Relaxed structures: P6/mmm TaB2(10-12) on I-42d CuPN2(101)

4 cells of TaB2(10-12) on 4 of CuPN2(101), with [14-5-3] along [10-1]; the film is strained by +1.9% and +0.0% in the plane and −0.4% along its normal. The learned potential PET-MAD placed the film on the substrate, for up to three pairs of terminations. DFT then relaxed up to 6 Å on each side of the interface, with the rest of the substrate held and the rest of the film rigid, and the same atoms of each slab alone.

The interface (64 B, 40 Cu, 80 N, 40 P and 32 Ta atoms), relaxed in r2SCAN+rVV10:
256
Lattice="0 8.8651 0 -8.9001 0 0 0 0 44.8" pbc="T T F"
Cu -8.887 6.995 7.072
Cu -4.437 6.995 7.072
N -7.353 8.017 7.185
N -2.903 8.017 7.185
Cu -8.682 0.445 7.889
Cu -4.232 0.445 7.889
N -7.778 2.101 8.494
N -3.328 2.101 8.494
P -4.482 3.327 8.496
P -0.032 3.327 8.496
N -5.594 6.464 8.521
N -1.144 6.464 8.521
P -6.693 7.699 8.592
P -2.243 7.699 8.592
N -5.893 0.247 9.13
N -1.442 0.247 9.13
N -8.145 4.657 9.182
N -3.695 4.657 9.182
P -6.66 1.656 9.571
P -2.21 1.656 9.571
P -8.895 6.029 9.596
P -4.445 6.029 9.596
N -5.538 2.832 9.836
N -1.088 2.832 9.836
N -7.771 7.242 9.839
N -3.321 7.242 9.839
Cu -6.67 4.378 10.474
Cu -2.22 4.378 10.474
Cu -8.893 8.808 10.527
Cu -4.443 8.808 10.527
N -7.431 1.325 11.044
N -2.981 1.325 11.044
N -5.222 5.767 11.064
N -0.772 5.767 11.064
Cu -4.469 2.68 11.51
Cu -0.019 2.68 11.51
Cu -6.676 7.136 11.525
Cu -2.226 7.136 11.525
N -7.789 4.273 12.319
N -3.339 4.273 12.319
N -5.565 8.707 12.324
N -1.115 8.707 12.324
P -6.682 1.048 12.463
P -2.232 1.048 12.463
P -4.455 5.477 12.469
P -0.005 5.477 12.469
N -5.939 2.434 12.964
N -1.489 2.434 12.964
N -8.164 6.867 12.964
N -3.714 6.867 12.964
P -6.675 3.821 13.445
P -2.225 3.821 13.445
P -4.45 8.254 13.445
P 0 8.254 13.445
N -7.788 0.587 13.6
N -3.337 0.587 13.6
N -5.563 5.02 13.6
N -1.113 5.02 13.6
Cu -4.45 2.164 14.407
Cu 0 2.164 14.407
Cu -6.675 6.596 14.407
Cu -2.225 6.596 14.407
N -7.411 3.551 14.888
N -2.961 3.551 14.888
N -5.186 7.983 14.888
N -0.736 7.983 14.888
Cu -6.675 0.506 15.369
Cu -2.225 0.506 15.369
Cu -4.45 4.938 15.369
Cu 0 4.938 15.369
N -5.563 2.082 16.176
N -1.113 2.082 16.176
N -7.788 6.515 16.176
N -3.337 6.515 16.176
P -6.675 3.28 16.332
P -2.225 3.28 16.332
P -4.45 7.713 16.332
P 0 7.713 16.332
N -8.164 0.235 16.813
N -3.714 0.235 16.813
N -5.939 4.668 16.813
N -1.489 4.668 16.813
P -4.45 1.623 17.294
P 0 1.623 17.294
P -6.675 6.055 17.294
P -2.225 6.055 17.294
N -7.788 2.821 17.449
N -3.337 2.821 17.449
N -5.563 7.253 17.449
N -1.113 7.253 17.449
Cu -4.45 4.397 18.256
Cu 0 4.397 18.256
Cu -6.675 8.83 18.256
Cu -2.225 8.83 18.256
N -5.186 1.352 18.737
N -0.736 1.352 18.737
N -7.411 5.785 18.737
N -2.961 5.785 18.737
Cu -6.675 2.74 19.218
Cu -2.225 2.74 19.218
Cu -4.45 7.172 19.218
Cu 0 7.172 19.218
N -5.563 4.316 20.025
N -1.113 4.316 20.025
N -7.788 8.749 20.025
N -3.337 8.749 20.025
P -4.45 1.082 20.18
P 0 1.082 20.18
P -6.675 5.514 20.18
P -2.225 5.514 20.18
N -8.164 2.469 20.662
N -3.714 2.469 20.662
N -5.939 6.902 20.662
N -1.489 6.902 20.662
P -8.898 3.856 21.142
P -6.68 8.294 21.144
P -2.221 8.295 21.142
P -4.465 3.844 21.16
N -5.564 0.627 21.309
N -1.107 0.627 21.311
N -3.334 5.039 21.31
N -7.791 5.064 21.308
Cu -4.384 6.636 21.997
Cu -2.229 2.197 22.122
Cu -8.899 6.635 22.124
Cu -6.731 2.18 22.181
N -5.233 3.563 22.604
N -0.724 3.571 22.581
N -2.966 8.018 22.576
N -7.426 8.073 22.599
Cu -4.538 0.531 23.091
Cu -0.041 0.538 23.142
Cu -6.758 4.94 23.091
Cu -2.229 4.924 23.065
N -5.545 6.563 23.639
N -3.386 2.021 23.829
N -1.115 6.514 23.9
N -7.778 2.075 23.973
P -4.49 3.214 24.041
P -2.248 7.725 24.018
P -6.606 7.776 23.995
P -0.037 3.259 24.054
N -3.691 4.613 24.479
N -5.89 0.239 24.649
N -1.483 0.189 24.567
N -8.236 4.669 24.6
P -4.562 5.995 24.813
P -8.861 6.156 25.01
P -2.289 1.587 25.052
N -1.214 2.845 25.057
N -7.636 7.235 25.141
N -3.442 7.215 25.068
P -6.724 1.594 25.238
N -5.552 2.835 25.278
N -5.525 5.558 26.011
Cu -7.076 4.057 26.073
Cu -2.385 4.154 26.108
Cu -4.359 8.794 26.344
N -0.349 6.351 26.619
Cu -2.326 6.829 26.62
Ta -6.981 6.374 27.237
B -7.504 1.311 27.335
Ta -4.841 4.054 27.337
Ta -0.321 8.468 27.392
Ta -2.595 1.822 27.515
B -0.252 1.89 27.9
B -0.945 3.454 27.886
B -3.248 5.625 27.899
B -5.401 7.88 27.861
B -7.016 8.569 28.058
B -2.577 4.021 28.204
B -4.795 6.289 28.318
Ta -5.35 1.254 28.749
Ta -7.617 3.493 28.7
Ta -0.918 5.696 28.656
Ta -3.168 7.937 28.796
B -1.426 0.738 29.131
B -5.922 5.176 29.121
B -8.126 7.43 29.146
B -3.696 2.935 29.185
B -7.572 5.753 29.528
B -5.349 3.526 29.573
B -0.888 7.964 29.607
B -3.107 1.298 29.677
Ta -8.117 0.75 30.113
Ta -3.653 5.186 30.145
Ta -5.917 7.415 30.132
Ta -1.442 2.973 30.158
B -6.456 2.432 30.509
B -8.664 4.653 30.516
B -1.97 6.851 30.532
B -4.224 0.222 30.575
B -5.871 0.801 31.009
B -8.089 3.015 30.993
B -1.401 5.216 31.021
B -3.637 7.443 31.031
Ta -1.958 0.236 31.474
Ta -4.194 2.461 31.496
Ta -6.411 4.67 31.473
Ta -8.636 6.88 31.451
B -0.264 1.931 31.96
B -2.486 4.141 31.965
B -4.725 6.357 31.957
B -6.952 8.585 31.959
B -8.591 0.287 32.391
B -1.913 2.499 32.43
B -4.142 4.714 32.428
B -6.376 6.937 32.418
Ta -6.903 1.97 32.886
Ta -0.228 4.186 32.886
Ta -2.453 6.403 32.886
Ta -4.678 8.619 32.886
B -2.989 1.437 33.335
B -5.214 3.653 33.335
B -7.439 5.87 33.335
B -0.764 8.086 33.335
B -4.643 2.006 33.792
B -6.868 4.222 33.792
B -0.193 6.438 33.792
B -2.418 8.654 33.792
Ta -0.744 1.456 34.288
Ta -2.969 3.672 34.288
Ta -5.194 5.888 34.288
Ta -7.419 8.104 34.288
B -5.735 0.919 34.721
B -7.96 3.135 34.721
B -1.285 5.351 34.721
B -3.51 7.568 34.721
B -7.41 1.468 35.183
B -0.735 3.684 35.183
B -2.96 5.9 35.183
B -5.185 8.117 35.183
Ta -3.466 0.96 35.604
Ta -5.691 3.176 35.604
Ta -7.916 5.392 35.604
Ta -1.241 7.608 35.604
B -8.483 0.396 36.286
B -1.808 2.612 36.286
B -4.033 4.828 36.286
B -6.258 7.045 36.286
B -1.222 0.979 36.739
B -3.447 3.195 36.739
B -5.672 5.411 36.739
B -7.897 7.628 36.739
Ta -6.163 0.491 36.959
Ta -8.388 2.708 36.959
Ta -1.713 4.924 36.959
Ta -3.938 7.14 36.959
B -4.563 2.087 37.528
B -6.788 4.304 37.528
B -0.113 6.52 37.528
B -2.338 8.736 37.528
B -4.007 0.423 37.778
B -6.232 2.639 37.778
B -8.457 4.855 37.778
B -1.782 7.072 37.778

The strained slab of P6/mmm TaB2(10-12) alone (64 B and 32 Ta atoms), relaxed in r2SCAN+rVV10:
96
Lattice="0 8.8651 0 -8.9001 0 0 0 0 24" pbc="T T F"
Ta -2.569 1.889 6.854
Ta -4.794 4.105 6.854
Ta -7.019 6.322 6.854
Ta -0.344 8.538 6.854
B -7.608 1.31 7.177
B -0.274 1.963 7.184
B -0.933 3.526 7.177
B -2.499 4.179 7.184
B -3.158 5.742 7.177
B -4.725 6.395 7.185
B -5.383 7.958 7.177
B -6.949 8.612 7.184
Ta -5.382 1.309 8.106
Ta -7.607 3.526 8.106
Ta -0.932 5.742 8.106
Ta -3.157 7.958 8.106
B -1.47 0.771 8.534
B -3.695 2.987 8.534
B -5.92 5.203 8.533
B -8.145 7.419 8.534
B -3.137 1.329 9.004
B -5.362 3.546 9.003
B -7.587 5.762 9.004
B -0.912 7.978 9.003
Ta -8.139 0.778 9.492
Ta -1.464 2.994 9.492
Ta -3.689 5.21 9.492
Ta -5.914 7.427 9.492
B -4.236 0.234 9.911
B -6.461 2.45 9.911
B -8.686 4.666 9.911
B -2.011 6.883 9.911
B -5.886 0.807 10.364
B -8.111 3.024 10.364
B -1.436 5.24 10.364
B -3.661 7.456 10.364
Ta -1.979 0.266 10.845
Ta -4.204 2.483 10.845
Ta -6.429 4.699 10.845
Ta -8.654 6.915 10.845
B -0.289 1.948 11.312
B -2.514 4.164 11.312
B -4.739 6.38 11.312
B -6.965 8.597 11.312
B -8.611 0.309 11.782
B -1.936 2.525 11.781
B -4.161 4.742 11.782
B -6.386 6.958 11.781
Ta -6.92 1.992 12.253
Ta -0.244 4.208 12.253
Ta -2.47 6.425 12.253
Ta -4.694 8.641 12.253
B -3.005 1.459 12.701
B -5.23 3.675 12.701
B -7.455 5.892 12.701
B -0.78 8.108 12.701
B -4.66 2.028 13.158
B -6.885 4.244 13.158
B -0.21 6.46 13.158
B -2.435 8.676 13.158
Ta -0.76 1.478 13.655
Ta -2.985 3.694 13.655
Ta -5.21 5.91 13.655
Ta -7.435 8.126 13.655
B -5.752 0.941 14.088
B -7.977 3.157 14.088
B -1.302 5.373 14.088
B -3.527 7.59 14.088
B -7.426 1.49 14.55
B -0.751 3.706 14.55
B -2.976 5.922 14.55
B -5.201 8.139 14.55
Ta -3.483 0.982 14.971
Ta -5.708 3.198 14.971
Ta -7.933 5.414 14.971
Ta -1.258 7.63 14.971
B -8.5 0.418 15.652
B -1.825 2.634 15.652
B -4.05 4.85 15.652
B -6.275 7.067 15.652
B -1.239 1.001 16.105
B -3.464 3.217 16.105
B -5.689 5.433 16.105
B -7.914 7.65 16.105
Ta -6.18 0.513 16.325
Ta -8.405 2.73 16.325
Ta -1.73 4.946 16.325
Ta -3.955 7.162 16.325
B -4.579 2.109 16.895
B -6.804 4.326 16.895
B -0.129 6.542 16.895
B -2.354 8.758 16.895
B -4.024 0.445 17.144
B -6.249 2.661 17.144
B -8.474 4.877 17.144
B -1.799 7.094 17.144

The interface (64 B, 40 Cu, 80 N, 40 P and 32 Ta atoms), relaxed in r2SCAN+rVV10:
256
Lattice="0 8.8651 0 -8.9001 0 0 0 0 44.8" pbc="T T F"
Cu -8.887 6.995 7.056
Cu -4.437 6.995 7.056
N -7.353 8.017 7.169
N -2.903 8.017 7.169
Cu -8.682 0.445 7.873
Cu -4.232 0.445 7.873
N -7.778 2.101 8.477
N -3.328 2.101 8.477
P -4.482 3.327 8.48
P -0.032 3.327 8.48
N -5.594 6.464 8.505
N -1.144 6.464 8.505
P -6.693 7.699 8.575
P -2.243 7.699 8.575
N -5.893 0.247 9.114
N -1.442 0.247 9.114
N -8.145 4.657 9.166
N -3.695 4.657 9.166
P -6.66 1.656 9.555
P -2.21 1.656 9.555
P -8.895 6.029 9.58
P -4.445 6.029 9.58
N -5.538 2.832 9.82
N -1.088 2.832 9.82
N -7.771 7.242 9.823
N -3.321 7.242 9.823
Cu -6.67 4.378 10.458
Cu -2.22 4.378 10.458
Cu -8.893 8.808 10.511
Cu -4.443 8.808 10.511
N -7.431 1.325 11.028
N -2.981 1.325 11.028
N -5.222 5.767 11.048
N -0.772 5.767 11.048
Cu -4.469 2.68 11.494
Cu -0.019 2.68 11.494
Cu -6.676 7.136 11.509
Cu -2.226 7.136 11.509
N -7.789 4.273 12.303
N -3.339 4.273 12.303
N -5.565 8.707 12.308
N -1.115 8.707 12.308
P -6.682 1.048 12.447
P -2.232 1.048 12.447
P -4.455 5.477 12.453
P -0.005 5.477 12.453
N -5.939 2.434 12.948
N -1.489 2.434 12.948
N -8.164 6.867 12.948
N -3.714 6.867 12.948
P -6.675 3.821 13.429
P -2.225 3.821 13.429
P -4.45 8.254 13.429
P 0 8.254 13.429
N -7.788 0.587 13.584
N -3.337 0.587 13.584
N -5.563 5.02 13.584
N -1.113 5.02 13.584
Cu -4.45 2.164 14.391
Cu 0 2.164 14.391
Cu -6.675 6.596 14.391
Cu -2.225 6.596 14.391
N -7.411 3.551 14.872
N -2.961 3.551 14.872
N -5.186 7.983 14.872
N -0.736 7.983 14.872
Cu -6.675 0.506 15.353
Cu -2.225 0.506 15.353
Cu -4.45 4.938 15.353
Cu 0 4.938 15.353
N -5.563 2.082 16.16
N -1.113 2.082 16.16
N -7.788 6.515 16.16
N -3.337 6.515 16.16
P -6.675 3.28 16.315
P -2.225 3.28 16.315
P -4.45 7.713 16.315
P 0 7.713 16.315
N -8.164 0.235 16.797
N -3.714 0.235 16.797
N -5.939 4.668 16.797
N -1.489 4.668 16.797
P -4.45 1.623 17.278
P 0 1.623 17.278
P -6.675 6.055 17.278
P -2.225 6.055 17.278
N -7.788 2.821 17.433
N -3.337 2.821 17.433
N -5.563 7.253 17.433
N -1.113 7.253 17.433
Cu -4.45 4.397 18.24
Cu 0 4.397 18.24
Cu -6.675 8.83 18.24
Cu -2.225 8.83 18.24
N -5.186 1.352 18.721
N -0.736 1.352 18.721
N -7.411 5.785 18.721
N -2.961 5.785 18.721
Cu -6.675 2.74 19.202
Cu -2.225 2.74 19.202
Cu -4.45 7.172 19.202
Cu 0 7.172 19.202
N -5.563 4.316 20.009
N -1.113 4.316 20.009
N -7.788 8.749 20.009
N -3.337 8.749 20.009
P -4.45 1.082 20.164
P 0 1.082 20.164
P -6.675 5.514 20.164
P -2.225 5.514 20.164
N -8.164 2.469 20.645
N -3.714 2.469 20.645
N -5.939 6.902 20.645
N -1.489 6.902 20.645
P -6.663 8.3 21.098
P -2.223 8.294 21.111
P -4.473 3.842 21.171
P 0.001 3.854 21.157
N -5.561 0.637 21.282
N -1.115 0.635 21.283
N -3.332 5.032 21.305
N -7.775 5.05 21.303
Cu -8.861 6.623 22.047
Cu -4.409 6.61 22.008
Cu -2.234 2.223 22.109
Cu -6.731 2.179 22.186
N -7.422 8.05 22.509
N -2.999 8.011 22.514
N -5.233 3.558 22.641
N -0.699 3.581 22.628
Cu -8.839 0.591 23.06
Cu -4.465 0.586 23.088
Cu -6.724 4.947 23.122
Cu -2.254 4.918 23.098
N -1.1 6.518 23.737
N -5.52 6.567 23.688
N -3.35 2.117 23.841
P -2.215 7.737 23.928
P -6.623 7.774 23.914
N -7.754 2.12 24.002
P -4.461 3.29 24.101
P -0.011 3.295 24.126
N -1.447 0.258 24.321
N -5.913 0.25 24.478
N -3.735 4.703 24.532
N -8.194 4.699 24.681
P -8.899 6.201 24.922
P -4.468 6.163 24.903
P -2.237 1.584 25.008
N -7.752 7.33 24.968
N -3.314 7.328 25.073
P -6.734 1.476 25.191
N -1.163 2.837 25.175
N -5.502 2.746 25.4
Cu -2.334 4.157 26.083
Cu -6.746 4.385 26.113
N -5.379 5.943 26.201
N -0.663 6.357 26.376
Cu -2.404 8.753 26.378
Cu -6.799 7.156 26.649
B -5.295 3.013 27.027
B -7.445 1.049 27.108
B -0.84 7.551 27.255
B -3.048 5.315 27.538
B -1.354 5.742 27.55
B -3.634 3.689 27.708
B -8.091 8.229 27.735
B -5.87 1.498 27.835
Ta -5.274 5.397 28.154
Ta -0.829 0.913 28.26
Ta -7.54 3.111 28.328
Ta -3.081 7.466 28.374
B -4.757 0.36 28.588
B -2.559 2.598 28.617
B -7.029 7.065 28.643
B -0.337 4.799 28.667
B -3.122 0.951 29.034
B -0.912 3.161 29.026
B -7.605 5.394 29.035
B -5.341 7.611 29.074
Ta -7.023 0.441 29.606
Ta -4.802 2.616 29.582
Ta -0.363 7.056 29.628
Ta -2.617 4.798 29.741
B -6.487 4.309 30.018
B -2.043 8.735 30.026
B -8.72 2.088 30.059
B -4.296 6.498 30.104
B -0.395 0.437 30.525
B -4.858 4.855 30.54
B -7.067 2.678 30.55
B -2.608 7.065 30.558
Ta -2.066 2.092 31.022
Ta -8.753 4.332 31.007
Ta -6.519 6.539 31.005
Ta -4.294 8.748 31.019
B -5.974 1.569 31.451
B -3.762 3.776 31.48
B -1.525 5.999 31.497
B -8.209 8.211 31.452
B -4.326 2.137 31.926
B -8.781 6.57 31.94
B -6.554 8.789 31.93
B -2.1 4.35 31.968
Ta -8.234 1.591 32.384
Ta -6.009 3.811 32.395
Ta -3.787 6.014 32.401
Ta -1.555 8.25 32.382
B -3.249 1.06 32.865
B -1.024 3.276 32.865
B -7.699 5.493 32.865
B -5.474 7.709 32.865
B -1.602 1.637 33.327
B -8.277 3.853 33.327
B -6.052 6.069 33.327
B -3.827 8.285 33.327
Ta -5.513 1.098 33.806
Ta -3.288 3.314 33.806
Ta -1.063 5.531 33.806
Ta -7.738 7.747 33.806
B -0.526 0.565 34.259
B -7.201 2.782 34.259
B -4.976 4.998 34.259
B -2.751 7.214 34.259
B -7.766 1.129 34.712
B -5.541 3.345 34.712
B -3.316 5.561 34.712
B -1.091 7.777 34.712
Ta -2.774 0.586 35.166
Ta -0.549 2.803 35.166
Ta -7.224 5.019 35.166
Ta -4.999 7.235 35.166
B -6.678 0.045 35.647
B -4.453 2.262 35.647
B -2.228 4.478 35.647
B -0.003 6.694 35.647
B -5.008 0.6 36.095
B -2.783 2.817 36.095
B -0.558 5.033 36.095
B -7.233 7.249 36.095
Ta -0.043 0.084 36.535
Ta -6.718 2.3 36.535
Ta -4.493 4.516 36.535
Ta -2.268 6.733 36.535
B -1.641 1.676 37.365
B -8.316 3.892 37.365
B -6.091 6.108 37.365
B -3.865 8.325 37.365
B -2.277 0.091 37.452
B -0.052 2.307 37.452
B -6.727 4.523 37.452
B -4.502 6.74 37.452
Ta -3.928 1.747 37.792
Ta -1.703 3.964 37.792
Ta -8.378 6.18 37.792
Ta -6.153 8.396 37.792

The strained slab of P6/mmm TaB2(10-12) alone (64 B and 32 Ta atoms), relaxed in r2SCAN+rVV10:
96
Lattice="0 8.8651 0 -8.9001 0 0 0 0 24" pbc="T T F"
B -7.541 0.923 6.81
B -5.316 3.14 6.81
B -3.091 5.356 6.81
B -0.866 7.572 6.81
B -5.878 1.483 7.068
B -3.653 3.699 7.068
B -1.428 5.915 7.068
B -8.103 8.131 7.068
Ta -0.815 0.874 7.656
Ta -7.49 3.091 7.656
Ta -5.264 5.307 7.656
Ta -3.039 7.523 7.656
B -4.777 0.387 7.9
B -2.552 2.603 7.9
B -0.327 4.82 7.9
B -7.002 7.036 7.9
B -3.133 0.967 8.354
B -0.908 3.183 8.354
B -7.583 5.399 8.354
B -5.358 7.615 8.354
Ta -7.015 0.401 9.022
Ta -4.79 2.617 9.022
Ta -2.565 4.834 9.022
Ta -0.34 7.05 9.022
B -8.721 2.101 9.4
B -6.496 4.317 9.4
B -4.271 6.533 9.4
B -2.046 8.749 9.4
B -0.379 0.44 9.877
B -7.054 2.657 9.877
B -4.829 4.873 9.877
B -2.603 7.089 9.877
Ta -2.053 2.107 10.371
Ta -8.728 4.323 10.371
Ta -6.503 6.539 10.371
Ta -4.278 8.756 10.371
B -5.963 1.569 10.829
B -3.738 3.785 10.829
B -1.513 6.001 10.829
B -8.188 8.218 10.829
B -4.314 2.144 11.298
B -2.089 4.36 11.298
B -8.764 6.576 11.298
B -6.539 8.792 11.298
Ta -8.217 1.599 11.728
Ta -5.992 3.816 11.728
Ta -3.767 6.032 11.728
Ta -1.542 8.248 11.728
B -3.237 1.07 12.218
B -1.012 3.286 12.218
B -7.687 5.502 12.218
B -5.462 7.719 12.218
B -1.591 1.646 12.68
B -8.266 3.862 12.68
B -6.041 6.079 12.68
B -3.816 8.295 12.68
Ta -5.501 1.108 13.159
Ta -3.276 3.324 13.159
Ta -1.051 5.54 13.159
Ta -7.726 7.756 13.159
B -0.514 0.575 13.613
B -7.19 2.791 13.613
B -4.965 5.008 13.613
B -2.74 7.224 13.613
B -7.754 1.138 14.065
B -5.529 3.354 14.065
B -3.304 5.571 14.065
B -1.079 7.787 14.065
Ta -2.762 0.596 14.519
Ta -0.537 2.812 14.519
Ta -7.212 5.029 14.519
Ta -4.987 7.245 14.519
B -6.666 0.055 15
B -4.441 2.271 15
B -2.216 4.488 15
B -8.891 6.704 15
B -4.996 0.61 15.448
B -2.771 2.826 15.448
B -0.546 5.042 15.448
B -7.221 7.259 15.448
Ta -0.031 0.094 15.889
Ta -6.706 2.31 15.889
Ta -4.481 4.526 15.889
Ta -2.256 6.742 15.889
B -1.629 1.685 16.718
B -8.304 3.902 16.718
B -6.079 6.118 16.718
B -3.854 8.334 16.718
B -2.265 0.1 16.805
B -0.04 2.317 16.805
B -6.715 4.533 16.805
B -4.49 6.749 16.805
Ta -3.917 1.757 17.145
Ta -1.692 3.973 17.145
Ta -8.367 6.189 17.145
Ta -6.142 8.406 17.145
